Relaxed surfaces of AsSc3Li2S4 (R-3m)

Miller indices refer to the conventional cell with roughly a = 3.7 Å, c = 45.8 Å. A slab's termination, or an adsorbate's site, needn't be the most stable one. Unless it was free, the lattice is the bulk crystal's, which may come from another functional.

A (0001) slab (2 As, 4 Li, 8 S and 6 Sc atoms), relaxed in r2SCAN with the first 10 atoms held:
20
Lattice="3.7363 0 0 0 6.4714 0 0 0 30.2244" pbc="T T F"
S 0 0 11.909
S 1.868 3.236 11.909
Li 0 2.157 13.488
Li 1.868 5.393 13.488
S 1.868 1.079 15.061
S 0 4.314 15.061
Sc 0 0 16.478
Sc 1.868 3.236 16.478
As 0 2.157 18.131
As 1.868 5.393 18.131
Li 0 0.038 8.057
S 0 2.151 9.048
S 1.868 5.408 8.993
Sc 1.868 1.103 10.481
Sc 0 4.282 10.457
Sc 1.868 1.053 19.772
Sc 0 4.345 19.792
S 0 0.01 21.176
S 1.868 3.219 21.234
Li 0 2.122 22.168

A (1 0 -1 10) slab (4 As, 8 Li, 16 S and 12 Sc atoms), relaxed in r2SCAN:
40
Lattice="3.7363 0 0 0 18.7395 0 0 0 22.9772" pbc="T T F"
As 1.868 5.655 7.362
S 1.868 1.993 7.45
S 1.868 9.376 7.488
S 1.868 13.336 7.465
Sc 0 7.577 7.59
Li 0 11.531 7.633
S 1.868 16.831 7.593
Li 0 0.196 7.675
Sc 0 3.682 7.67
Sc 0 15.027 7.756
Li 1.868 1.905 10.024
Sc 1.868 9.55 10.042
Li 1.868 13.23 10.061
S 0 0.002 10.221
S 0 3.82 10.167
Sc 1.868 5.591 10.181
As 0 7.563 10.198
S 0 11.315 10.194
S 0 15.143 10.22
Sc 1.868 16.967 10.155
Sc 0 0.027 12.823
S 1.868 1.851 12.757
S 1.868 5.678 12.784
As 1.868 9.43 12.779
Sc 0 11.403 12.796
S 1.868 13.173 12.81
S 1.868 16.991 12.756
Li 0 3.764 12.916
Sc 0 7.444 12.936
Li 0 15.088 12.953
Sc 1.868 1.967 15.221
Li 1.868 5.462 15.344
Sc 1.868 13.312 15.307
Li 1.868 16.797 15.302
S 0 0.162 15.385
Sc 1.868 9.416 15.388
S 0 3.657 15.512
S 0 7.618 15.49
S 0 15 15.527
As 0 11.338 15.615

A (0001) slab (1 As, 2 Li, 4 S and 3 Sc atoms), relaxed in r2SCAN with the first 4 atoms held:
10
Lattice="3.7363 0 0 -1.8681 3.2357 0 0 0 28.6509" pbc="T T F"
S 0 0 11.909
Li 0 2.157 13.488
S 1.868 1.079 15.061
Sc 0 0 16.478
Li 0 0 8.074
S 0 2.157 8.907
Sc 1.868 1.079 10.532
As 0 2.157 18.144
Sc 1.868 1.079 19.998
S 0 0 21.211

A (10-17) slab (8 As, 16 Li, 32 S and 24 Sc atoms), relaxed in r2SCAN with the first 30 atoms held:
80
Lattice="7.4725 0 0 -1.8681 17.0833 0 0 0 26.5102" pbc="T T F"
S 0 11.026 11.284
S 3.736 11.026 11.284
Li 1.868 12.918 11.554
Li 5.604 12.918 11.554
S 0 14.806 11.826
S 3.736 14.806 11.826
Sc 1.868 16.554 12.168
Sc 5.604 16.554 12.168
As 1.868 1.43 12.405
As 5.604 1.43 12.405
Sc 0 3.39 12.642
Sc 3.736 3.39 12.642
S 1.868 5.137 12.983
S 5.604 5.137 12.983
Li 0 7.025 13.255
Li 3.736 7.025 13.255
S 1.868 8.918 13.525
S 5.604 8.918 13.525
Sc 0 10.687 13.856
Sc 3.736 10.687 13.856
S 1.868 12.456 14.187
S 5.604 12.456 14.187
Li 0 14.348 14.457
Li 3.736 14.348 14.457
S 1.868 16.236 14.729
S 5.604 16.236 14.729
Sc 1.868 0.9 15.07
Sc 5.604 0.9 15.07
As 0 2.86 15.307
As 3.736 2.86 15.307
S 1.834 6.25 7.701
S 5.638 6.249 7.701
Li 0 4.803 7.833
Sc 3.736 7.776 8.244
Sc 0 7.872 8.262
S 1.892 9.643 8.42
S 5.58 9.643 8.42
Li 0.002 11.602 8.81
Li 3.734 11.584 8.798
S 1.868 13.414 8.889
S 5.605 13.411 8.886
Sc -0.003 15.025 9.339
Sc 3.74 15.024 9.339
As 1.868 17.02 9.345
As 5.604 17.03 9.353
Sc 1.888 1.781 9.836
Sc 5.585 1.781 9.836
S 0 3.585 9.975
S 3.736 3.573 10.056
Li 1.958 5.55 10.158
Li 5.514 5.55 10.159
S 0 7.493 10.715
S 3.736 7.469 10.706
Sc 1.866 9.28 10.953
Sc 5.606 9.28 10.953
Sc 1.871 4.823 15.581
Sc 5.602 4.823 15.582
S 3.736 6.549 15.865
S 0 6.565 15.88
Li 1.782 8.497 16.383
Li 5.691 8.497 16.383
S 0 10.444 16.448
S 3.736 10.429 16.521
Sc 1.847 12.255 16.628
Sc 5.626 12.254 16.628
S 0 13.874 17.143
S 3.736 13.852 17.144
Li 1.881 15.72 17.232
Li 5.591 15.717 17.229
S 1.871 0.618 17.64
S 5.601 0.617 17.64
Sc 0.001 2.402 17.865
Sc 3.735 2.417 17.866
As 1.853 4.255 18.355
As 5.62 4.255 18.355
Sc 3.736 6.216 18.361
Sc 0 6.3 18.38
Li 3.736 9.276 18.703
S 1.898 7.843 18.848
S 5.574 7.843 18.848
